Relaxed surfaces of ZnZr2Mg6 (I4/mmm)

Miller indices refer to the conventional cell with roughly a = 3.2 Å, c = 38.0 Å. A slab's termination, or an adsorbate's site, needn't be the most stable one. Unless it was free, the lattice is the bulk crystal's, which may come from another functional.

A (001) slab (6 Mg, 1 Zn and 2 Zr atoms), relaxed in r2SCAN+rVV10 with the first 5 atoms held:
9
Lattice="3.1622 0 0 0 3.1622 0 0 0 31.9454" pbc="T T F"
Mg 0 0 11.88
Mg 1.581 1.581 14.081
Zr 0 0 16.332
Zn 1.581 1.581 18.163
Zr 0 0 19.993
Mg 0 0 7.526
Mg 1.581 1.581 9.713
Mg 1.581 1.581 22.185
Mg 0 0 24.29

A (001) slab (6 Mg, 1 Zn and 2 Zr atoms), relaxed in r2SCAN+rVV10:
9
Lattice="3.1622 0 0 0 3.1622 0 0 0 31.9472" pbc="T T F"
Mg 0 0 7.652
Mg 1.581 1.581 9.793
Mg 0 0 11.927
Zr 1.581 1.581 14.139
Zn 0 0 15.974
Zr 1.581 1.581 17.809
Mg 0 0 20.02
Mg 1.581 1.581 22.154
Mg 0 0 24.295
